Relaxed structures from a DFT study of Si(CH3)2(N(CH3)2) adsorbed on Mo(110)

They can include metastable forms and reference structures, such as a clean host or a free molecule. Learned potentials proposed many of the starting structures, and made any amorphous part.

A slab (C4H12Mo64NSi), relaxed in rev-vdW-DF2 with the first 32 atoms held:
82
Lattice="10.9074 0 0 -3.6358 10.2836 0 0 0 25" pbc="T T F"
Mo 0 0 6
Mo 2.727 0 6
Mo 5.454 0 6
Mo 8.181 0 6
Mo -0.909 2.571 6
Mo 1.818 2.571 6
Mo 4.545 2.571 6
Mo 7.272 2.571 6
Mo -1.818 5.142 6
Mo 0.909 5.142 6
Mo 3.636 5.142 6
Mo 6.363 5.142 6
Mo -2.727 7.713 6
Mo 0 7.713 6
Mo 2.727 7.713 6
Mo 5.454 7.713 6
Mo 0.909 1.285 8.226
Mo 3.636 1.285 8.226
Mo 6.363 1.285 8.226
Mo 9.089 1.285 8.226
Mo 0 3.856 8.226
Mo 2.727 3.856 8.226
Mo 5.454 3.856 8.226
Mo 8.181 3.856 8.226
Mo -0.909 6.427 8.226
Mo 1.818 6.427 8.226
Mo 4.545 6.427 8.226
Mo 7.272 6.427 8.226
Mo -1.818 8.998 8.226
Mo 0.909 8.998 8.226
Mo 3.636 8.998 8.226
Mo 6.363 8.998 8.226
Mo 2.711 0.011 10.471
Mo 10.896 0.002 10.471
Mo -0.892 2.572 10.461
Mo 1.818 2.574 10.457
Mo 4.545 2.568 10.463
Mo 7.274 2.569 10.454
Mo -1.815 5.14 10.453
Mo 0.909 5.146 10.461
Mo 3.635 5.146 10.471
Mo 6.366 5.141 10.463
Mo 0 7.713 10.452
Mo 2.722 7.712 10.46
Mo 5.452 7.713 10.467
Mo 8.174 7.718 10.469
Mo 1.818 10.282 10.452
Mo 4.543 10.272 10.459
Mo 3.652 1.298 12.584
Mo 6.36 1.286 12.601
Mo 9.068 1.294 12.603
Mo 8.179 3.848 12.604
Mo -0.008 3.871 12.585
Mo 2.741 3.867 12.594
Mo 5.46 3.856 12.604
Mo -0.906 6.421 12.604
Mo 1.807 6.433 12.605
Mo 4.535 6.419 12.598
Mo 7.28 6.398 12.579
Mo -1.787 8.98 12.568
Mo 0.919 8.997 12.6
Mo 3.605 9.001 12.591
Mo 0.927 1.29 12.745
Mo 6.352 8.981 12.7
H 6.614 8.066 14.659
Si 10.107 0.474 14.822
N 0.927 1.128 15.03
H -1.707 9.532 15.182
H 0.23 3.125 15.308
C 6.481 8.922 15.383
H 2.94 0.673 15.515
H 1.985 2.894 15.541
C 1.931 0.246 15.652
C 0.994 2.441 15.71
H 5.517 8.728 15.876
H 8.958 2.375 16.049
H 8.056 0.85 16.15
H 7.298 8.761 16.104
C 9.063 1.291 16.185
H 1.738 0.13 16.737
H 0.828 2.328 16.798
H 9.5 1.09 17.179

A slab (C4H12Mo64NSi), relaxed in rev-vdW-DF2 with the first 32 atoms held:
82
Lattice="10.9074 0 0 -3.6358 10.2836 0 0 0 25" pbc="T T F"
Mo 0 0 6
Mo 2.727 0 6
Mo 5.454 0 6
Mo 8.181 0 6
Mo -0.909 2.571 6
Mo 1.818 2.571 6
Mo 4.545 2.571 6
Mo 7.272 2.571 6
Mo -1.818 5.142 6
Mo 0.909 5.142 6
Mo 3.636 5.142 6
Mo 6.363 5.142 6
Mo -2.727 7.713 6
Mo 0 7.713 6
Mo 2.727 7.713 6
Mo 5.454 7.713 6
Mo 0.909 1.285 8.226
Mo 3.636 1.285 8.226
Mo 6.363 1.285 8.226
Mo 9.089 1.285 8.226
Mo 0 3.856 8.226
Mo 2.727 3.856 8.226
Mo 5.454 3.856 8.226
Mo 8.181 3.856 8.226
Mo -0.909 6.427 8.226
Mo 1.818 6.427 8.226
Mo 4.545 6.427 8.226
Mo 7.272 6.427 8.226
Mo -1.818 8.998 8.226
Mo 0.909 8.998 8.226
Mo 3.636 8.998 8.226
Mo 6.363 8.998 8.226
Mo 0 0.005 10.471
Mo 8.181 0.004 10.461
Mo 1.816 2.571 10.467
Mo 4.539 2.576 10.469
Mo 7.272 2.571 10.452
Mo 9.994 2.57 10.46
Mo -1.818 5.14 10.452
Mo 0.907 5.13 10.459
Mo 3.624 5.144 10.471
Mo 6.347 5.153 10.471
Mo -2.727 7.71 10.463
Mo 0.002 7.711 10.454
Mo 2.744 7.714 10.461
Mo 5.453 7.715 10.457
Mo -0.906 10.282 10.463
Mo 1.821 10.281 10.453
Mo 0.899 1.276 12.597
Mo 3.645 1.256 12.58
Mo 6.366 1.279 12.604
Mo 9.079 1.291 12.605
Mo 5.485 3.838 12.568
Mo -0.031 3.859 12.591
Mo 8.191 3.855 12.6
Mo -0.912 6.428 12.601
Mo 1.797 6.436 12.603
Mo 7.288 6.439 12.584
Mo -1.812 8.998 12.604
Mo 0.908 8.99 12.604
Mo 3.628 9.013 12.585
Mo 6.376 9.008 12.594
Mo 2.716 3.838 12.699
Mo 4.563 6.431 12.744
H 2.975 2.922 14.659
Si 2.836 5.614 14.821
N 4.566 6.264 15.03
H 5.561 4.381 15.176
H 3.876 8.263 15.312
C 2.842 3.779 15.383
H 6.578 5.801 15.51
H 5.63 8.026 15.543
C 5.567 5.378 15.648
C 4.637 7.576 15.712
H 1.876 3.587 15.873
H 1.692 7.519 16.048
H 3.656 3.618 16.106
H 0.786 5.996 16.149
C 1.795 6.434 16.184
H 5.376 5.261 16.733
H 4.473 7.461 16.8
H 2.23 6.233 17.178

A slab (C4H12Mo64NSi), relaxed in rev-vdW-DF2 with the first 32 atoms held:
82
Lattice="10.9074 0 0 -3.6358 10.2836 0 0 0 25" pbc="T T F"
Mo 0 0 6
Mo 2.727 0 6
Mo 5.454 0 6
Mo 8.181 0 6
Mo -0.909 2.571 6
Mo 1.818 2.571 6
Mo 4.545 2.571 6
Mo 7.272 2.571 6
Mo -1.818 5.142 6
Mo 0.909 5.142 6
Mo 3.636 5.142 6
Mo 6.363 5.142 6
Mo -2.727 7.713 6
Mo 0 7.713 6
Mo 2.727 7.713 6
Mo 5.454 7.713 6
Mo 0.909 1.285 8.226
Mo 3.636 1.285 8.226
Mo 6.363 1.285 8.226
Mo 9.089 1.285 8.226
Mo 0 3.856 8.226
Mo 2.727 3.856 8.226
Mo 5.454 3.856 8.226
Mo 8.181 3.856 8.226
Mo -0.909 6.427 8.226
Mo 1.818 6.427 8.226
Mo 4.545 6.427 8.226
Mo 7.272 6.427 8.226
Mo -1.818 8.998 8.226
Mo 0.909 8.998 8.226
Mo 3.636 8.998 8.226
Mo 6.363 8.998 8.226
Mo 0.004 7.731 10.44
Mo 2.727 0.001 10.454
Mo 5.459 0.008 10.466
Mo 1.802 2.583 10.475
Mo 4.541 2.569 10.455
Mo 7.27 2.569 10.463
Mo 9.992 2.578 10.469
Mo -1.807 5.13 10.473
Mo 0.906 5.147 10.462
Mo 3.639 5.141 10.453
Mo 6.369 5.138 10.463
Mo -2.726 7.711 10.46
Mo 2.727 7.71 10.464
Mo 5.454 7.711 10.462
Mo -3.631 10.281 10.458
Mo 4.548 10.282 10.466
Mo 0.92 1.255 12.583
Mo 3.646 1.272 12.605
Mo 6.353 1.279 12.594
Mo 9.091 1.252 12.579
Mo 2.761 3.855 12.587
Mo 5.422 3.86 12.582
Mo -0.922 6.435 12.611
Mo 1.838 6.427 12.581
Mo 4.55 6.434 12.608
Mo 7.258 6.445 12.594
Mo -1.824 8.984 12.606
Mo 0.888 8.99 12.593
Mo 3.636 8.993 12.606
Mo 6.362 8.989 12.605
Mo 8.166 3.828 12.673
Mo 0.033 3.853 12.738
H 7.425 3.366 14.714
Si -1.311 4.953 14.779
N 0.119 3.776 15.017
H 9.891 1.989 15.235
H 1.486 5.391 15.26
H 0.746 1.796 15.434
H 2.211 3.76 15.384
C 8.039 4.021 15.392
C -0.113 2.464 15.642
C 1.32 4.37 15.634
H 7.339 4.772 15.788
H -0.233 6.935 15.953
C -1.11 6.295 16.112
H -2.003 6.936 16.091
H 8.339 3.341 16.207
H -0.214 2.56 16.741
H 1.22 4.405 16.736
H -1.04 5.819 17.107

A slab (C4H12Mo64NSi), relaxed in rev-vdW-DF2 with the first 32 atoms held:
82
Lattice="10.9074 0 0 -3.6358 10.2836 0 0 0 25" pbc="T T F"
Mo 0 0 6
Mo 2.727 0 6
Mo 5.454 0 6
Mo 8.181 0 6
Mo -0.909 2.571 6
Mo 1.818 2.571 6
Mo 4.545 2.571 6
Mo 7.272 2.571 6
Mo -1.818 5.142 6
Mo 0.909 5.142 6
Mo 3.636 5.142 6
Mo 6.363 5.142 6
Mo -2.727 7.713 6
Mo 0 7.713 6
Mo 2.727 7.713 6
Mo 5.454 7.713 6
Mo 0.909 1.285 8.226
Mo 3.636 1.285 8.226
Mo 6.363 1.285 8.226
Mo 9.089 1.285 8.226
Mo 0 3.856 8.226
Mo 2.727 3.856 8.226
Mo 5.454 3.856 8.226
Mo 8.181 3.856 8.226
Mo -0.909 6.427 8.226
Mo 1.818 6.427 8.226
Mo 4.545 6.427 8.226
Mo 7.272 6.427 8.226
Mo -1.818 8.998 8.226
Mo 0.909 8.998 8.226
Mo 3.636 8.998 8.226
Mo 6.363 8.998 8.226
Mo 0 0.004 10.461
Mo 2.726 0.004 10.471
Mo -0.909 2.57 10.452
Mo 1.813 2.57 10.459
Mo 4.543 2.571 10.466
Mo 7.265 2.576 10.469
Mo 0.909 5.14 10.452
Mo 3.634 5.13 10.459
Mo 6.351 5.144 10.472
Mo 9.074 5.153 10.471
Mo -2.727 7.715 10.457
Mo 0 7.71 10.463
Mo 2.729 7.711 10.455
Mo 5.471 7.714 10.461
Mo 1.821 10.282 10.463
Mo 4.548 10.281 10.453
Mo 0.898 1.29 12.605
Mo 3.625 1.275 12.597
Mo 6.371 1.255 12.58
Mo 9.093 1.278 12.604
Mo 8.211 3.836 12.568
Mo 0.011 3.855 12.599
Mo 2.695 3.859 12.591
Mo -0.892 6.439 12.582
Mo 1.816 6.428 12.601
Mo 4.526 6.437 12.604
Mo -1.806 9.007 12.595
Mo 0.915 8.998 12.604
Mo 3.635 8.99 12.604
Mo 6.356 9.011 12.585
Mo 5.441 3.836 12.697
Mo 7.288 6.429 12.746
H 5.679 2.921 14.663
Si 5.565 5.615 14.822
N 7.307 6.232 15.028
H 8.257 4.323 15.147
H 6.665 8.242 15.341
C 5.542 3.78 15.383
H -1.596 5.715 15.489
C 8.291 5.316 15.629
H -2.494 7.962 15.56
C 7.411 7.533 15.728
H 4.567 3.599 15.859
H 6.343 3.61 16.12
H 4.463 7.538 16.056
H 3.522 6.036 16.15
C 4.541 6.45 16.188
H 8.105 5.189 16.713
H 7.251 7.405 16.815
H 4.971 6.235 17.181

A slab (C4H12Mo64NSi), relaxed in rev-vdW-DF2 with the first 32 atoms held:
82
Lattice="10.9074 0 0 -3.6358 10.2836 0 0 0 25" pbc="T T F"
Mo 0 0 6
Mo 2.727 0 6
Mo 5.454 0 6
Mo 8.181 0 6
Mo -0.909 2.571 6
Mo 1.818 2.571 6
Mo 4.545 2.571 6
Mo 7.272 2.571 6
Mo -1.818 5.142 6
Mo 0.909 5.142 6
Mo 3.636 5.142 6
Mo 6.363 5.142 6
Mo -2.727 7.713 6
Mo 0 7.713 6
Mo 2.727 7.713 6
Mo 5.454 7.713 6
Mo 0.909 1.285 8.226
Mo 3.636 1.285 8.226
Mo 6.363 1.285 8.226
Mo 9.089 1.285 8.226
Mo 0 3.856 8.226
Mo 2.727 3.856 8.226
Mo 5.454 3.856 8.226
Mo 8.181 3.856 8.226
Mo -0.909 6.427 8.226
Mo 1.818 6.427 8.226
Mo 4.545 6.427 8.226
Mo 7.272 6.427 8.226
Mo -1.818 8.998 8.226
Mo 0.909 8.998 8.226
Mo 3.636 8.998 8.226
Mo 6.363 8.998 8.226
Mo 4.54 2.552 10.44
Mo 8.176 0.003 10.458
Mo 10.904 0.002 10.466
Mo -0.91 2.572 10.462
Mo 1.817 2.573 10.464
Mo 7.27 2.572 10.46
Mo 0.905 5.143 10.453
Mo 3.639 5.136 10.462
Mo 9.083 5.145 10.463
Mo 6.351 5.153 10.473
Mo -2.725 7.714 10.463
Mo 0.003 7.714 10.455
Mo 2.742 7.701 10.475
Mo 5.46 7.705 10.469
Mo -0.914 10.275 10.466
Mo 1.818 10.282 10.454
Mo 0.908 1.29 12.606
Mo 3.656 1.294 12.593
Mo 6.369 1.299 12.607
Mo 9.09 1.294 12.605
Mo -0.006 3.85 12.608
Mo 5.467 3.849 12.611
Mo 8.194 3.838 12.594
Mo 2.706 3.856 12.581
Mo -0.878 6.423 12.582
Mo 1.783 6.429 12.587
Mo -1.809 9.004 12.595
Mo 0.898 9.012 12.605
Mo 3.625 9.028 12.583
Mo 6.361 9.032 12.579
Mo 4.512 6.431 12.739
Mo 7.286 6.455 12.674
H 8.025 6.908 14.717
Si 5.85 5.326 14.781
N 4.422 6.507 15.019
H 5.563 8.288 15.245
H 3.053 4.894 15.256
C 7.411 6.253 15.395
H 2.33 6.525 15.382
H 3.8 8.488 15.438
C 3.22 5.913 15.632
C 4.656 7.816 15.648
H 8.11 5.5 15.786
H 4.768 3.348 15.959
H 6.538 3.343 16.097
C 5.646 3.987 16.117
H 7.115 6.931 16.212
H 3.318 5.876 16.734
H 4.753 7.716 16.747
H 5.577 4.464 17.11
